Relaxed structures from a DFT study of these cases:
- Sn in place of one Si atom in the top plane of the Co/Si-terminated CoSi2(110) surface
- Sn in place of one Si atom 1.9 Å below the Co/Si-terminated CoSi2(110) surface
- Sn in place of one Si atom 3.8 Å below the Co/Si-terminated CoSi2(110) surface

They can include metastable forms, forms that only their symmetry keeps from distorting, and reference structures, such as a clean host or a free molecule. Many lattices were held, and may come from another functional. Learned potentials proposed many of the starting structures, and made any amorphous part.

A slab (24 Co, 47 Si and 1 Sn atoms), relaxed in rev-vdW-DF2 with the first 24 atoms held:
72
Lattice="9.2596 0 0 -3.0865 8.73 0 0 0 23" pbc="T T F"
Si 0.772 1.091 5.5
Co 3.086 1.091 5.5
Si 5.401 1.091 5.5
Co 0 3.274 5.5
Si 2.315 3.274 5.5
Si 6.945 3.274 5.5
Si -0.772 5.456 5.5
Si 3.858 5.456 5.5
Co 6.173 5.456 5.5
Si 0.772 7.639 5.5
Co 3.086 7.639 5.5
Si 5.402 7.639 5.5
Co 0 0 7.39
Si 2.315 0 7.39
Si 6.945 0 7.39
Si -0.772 2.183 7.39
Si 3.858 2.183 7.39
Co 6.173 2.183 7.39
Si 0.772 4.365 7.39
Co 3.087 4.365 7.39
Si 5.401 4.365 7.39
Si -2.315 6.548 7.39
Co 0 6.548 7.39
Si 2.315 6.548 7.39
Si 0.771 1.09 9.288
Co 3.087 1.089 9.284
Si 5.403 1.092 9.285
Co 0 3.272 9.292
Si 2.313 3.273 9.286
Si 6.946 3.272 9.287
Si -0.77 5.453 9.286
Si 3.858 5.454 9.285
Co 6.173 5.455 9.284
Si 0.772 7.637 9.285
Co 3.088 7.639 9.281
Si 5.404 7.639 9.285
Co 0.002 0 11.176
Si 6.951 0.005 11.165
Si -0.766 2.185 11.192
Si 3.859 2.19 11.173
Co 6.176 2.182 11.176
Si 0.773 4.361 11.196
Co 3.086 4.363 11.175
Si 5.4 4.358 11.167
Si -2.303 6.547 11.173
Co 0.002 6.543 11.174
Si 2.31 6.536 11.158
Si -0.774 8.722 11.166
Co 3.082 1.093 13.023
Co 6.183 5.448 13.024
Co 3.084 7.627 13.016
Si 0.759 1.077 13.107
Si 5.401 1.083 13.084
Co -0.002 3.264 13.053
Si 2.306 3.297 13.131
Si 6.941 3.253 13.107
Si 3.863 5.441 13.092
Si -0.74 5.452 13.131
Si 0.762 7.634 13.091
Si 5.401 7.632 13.085
Si 2.299 0.018 14.914
Si 8.426 2.089 14.883
Si 3.842 2.165 14.916
Si 5.429 4.351 14.914
Si 2.313 6.539 14.901
Si 6.941 6.524 14.916
Si 3.835 8.69 14.94
Co 6.135 2.144 14.961
Co 3.163 4.368 14.974
Co -0.017 6.617 14.974
Co 6.155 8.678 14.962
Sn 0.653 4.194 15.604

A slab (24 Co, 47 Si and 1 Sn atoms), relaxed in rev-vdW-DF2 with the first 24 atoms held:
72
Lattice="9.2596 0 0 -3.0865 8.73 0 0 0 23" pbc="T T F"
Si 0.772 1.091 5.5
Co 3.086 1.091 5.5
Si 5.401 1.091 5.5
Co 0 3.274 5.5
Si 2.315 3.274 5.5
Si 6.945 3.274 5.5
Si -0.772 5.456 5.5
Si 3.858 5.456 5.5
Co 6.173 5.456 5.5
Si 0.772 7.639 5.5
Co 3.086 7.639 5.5
Si 5.402 7.639 5.5
Co 0 0 7.39
Si 2.315 0 7.39
Si 6.945 0 7.39
Si -0.772 2.183 7.39
Si 3.858 2.183 7.39
Co 6.173 2.183 7.39
Si 0.772 4.365 7.39
Co 3.087 4.365 7.39
Si 5.401 4.365 7.39
Si -2.315 6.548 7.39
Co 0 6.548 7.39
Si 2.315 6.548 7.39
Si 0.766 1.083 9.292
Co 3.086 1.1 9.279
Si 5.404 1.1 9.295
Co 0.009 3.276 9.279
Si 2.321 3.283 9.292
Si 6.945 3.265 9.288
Co 6.178 5.444 9.287
Si -0.764 5.462 9.295
Si 3.858 5.456 9.29
Si 0.764 7.636 9.288
Co 3.074 7.639 9.288
Si 5.39 7.622 9.268
Si 8.471 2.201 11.15
Si -0.748 8.72 11.15
Co 6.133 8.673 11.131
Si 3.872 2.2 11.165
Co 6.181 2.181 11.195
Si 0.784 4.383 11.165
Co 3.098 4.381 11.182
Si 5.413 4.366 11.191
Si 6.942 6.527 11.188
Co -0.003 6.555 11.196
Si 2.313 6.558 11.191
Si 3.84 8.72 11.189
Co 3.21 1.096 13.023
Co -0.036 3.391 13.023
Si 5.457 1.112 13.141
Si 2.356 3.332 13.123
Si 6.945 3.258 13.139
Si 3.847 5.438 13.12
Co 6.167 5.448 13.087
Si -0.77 5.515 13.141
Si 0.757 7.634 13.139
Co 3.082 7.63 13.088
Sn 0.757 1.07 13.218
Si 5.366 7.588 13.162
Si 5.376 4.332 14.939
Si 2.292 6.511 14.938
Si 3.852 2.143 14.993
Co 6.189 2.184 15.029
Si 0.737 4.345 14.993
Co 3.084 4.36 15.006
Si 6.941 6.544 14.972
Co -0.004 6.562 15.029
Si 3.859 8.726 14.972
Si 2.46 0.039 15.119
Si -0.782 2.332 15.12
Co 6.11 8.639 15.208

A slab (24 Co, 47 Si and 1 Sn atoms), relaxed in rev-vdW-DF2 with the first 24 atoms held:
72
Lattice="9.2596 0 0 -3.0865 8.73 0 0 0 23" pbc="T T F"
Si 0.772 1.091 5.5
Co 3.086 1.091 5.5
Si 5.401 1.091 5.5
Co 0 3.274 5.5
Si 2.315 3.274 5.5
Si 6.945 3.274 5.5
Si -0.772 5.456 5.5
Si 3.858 5.456 5.5
Co 6.173 5.456 5.5
Si 0.772 7.639 5.5
Co 3.086 7.639 5.5
Si 5.402 7.639 5.5
Co 0 0 7.39
Si 2.315 0 7.39
Si 6.945 0 7.39
Si -0.772 2.183 7.39
Si 3.858 2.183 7.39
Co 6.173 2.183 7.39
Si 0.772 4.365 7.39
Co 3.087 4.365 7.39
Si 5.401 4.365 7.39
Si -2.315 6.548 7.39
Co 0 6.548 7.39
Si 2.315 6.548 7.39
Co 6.14 5.41 9.243
Si 0.772 1.1 9.293
Co 3.091 1.098 9.282
Si 5.408 1.101 9.303
Co 0.005 3.278 9.29
Si 2.322 3.283 9.303
Si 6.944 3.257 9.301
Si -0.724 5.445 9.269
Si 3.843 5.449 9.301
Si 0.779 7.642 9.293
Co 3.088 7.645 9.289
Si 5.375 7.681 9.269
Si 6.936 0.012 11.196
Co -0.031 0.123 11.221
Si 2.356 0.058 11.194
Si -0.789 2.238 11.196
Si 3.855 2.179 11.197
Co 6.166 2.186 11.219
Si 5.366 4.316 11.24
Si 0.785 4.361 11.196
Co 3.092 4.359 11.218
Si 2.373 6.549 11.196
Co 0.126 6.559 11.221
Sn 6.94 6.541 11.259
Co 3.092 1.099 13.069
Co -0.005 3.285 13.069
Co 3.098 7.638 13.069
Si 0.771 1.105 13.168
Si 5.409 1.092 13.152
Si 6.942 3.23 13.173
Si 2.312 3.282 13.153
Si -0.696 5.447 13.217
Si 3.817 5.439 13.173
Si 0.784 7.644 13.168
Si 5.367 7.708 13.216
Co 6.131 5.397 13.287
Si -2.246 6.646 14.948
Si 2.35 0.051 15.022
Si 3.823 2.133 15.028
Co 6.171 2.126 15.043
Si -0.765 2.229 15.004
Si 5.302 4.225 14.985
Si 0.725 4.332 15.033
Co 3.034 4.345 15.043
Si 2.356 6.57 15.004
Si 3.842 8.675 15.032
Co 0.012 0.039 15.053
Co 0.032 6.572 15.053
